Relaxed point defects in In3O4 (Fd-3m)

Each is one defect in a periodic cell, named by the atoms that it adds and removes. Nearby atoms may have rearranged, and its site needn't be the most stable one. Unless it was free, the lattice is the bulk crystal's, which may come from another functional.

One interstitial He atom (HeIn6O8), relaxed in r2SCAN with the lattice free:
15
Lattice="-4.444 4.4748 -0.3159 -0.3159 -4.4748 -4.444 -4.5162 -0.3884 4.5162" pbc="T T T"
In -2.513 -2.237 -4.577
In -6.992 -0.195 -2.478
O -2.605 -2.494 -2.405
In -4.769 -2.432 -2.317
O -4.852 -0.279 -2.237
In -0.968 -1.311 -1.36
He -6.835 2.043 -0.254
O -4.857 -2.369 -0.153
O -6.974 -0.334 -0.116
In -4.615 -0.193 -0.096
O -2.252 -0.055 -0.078
O -4.368 1.981 -0.039
In -8.256 0.923 1.168
O -4.373 -0.109 2.044
O -6.619 2.105 2.212
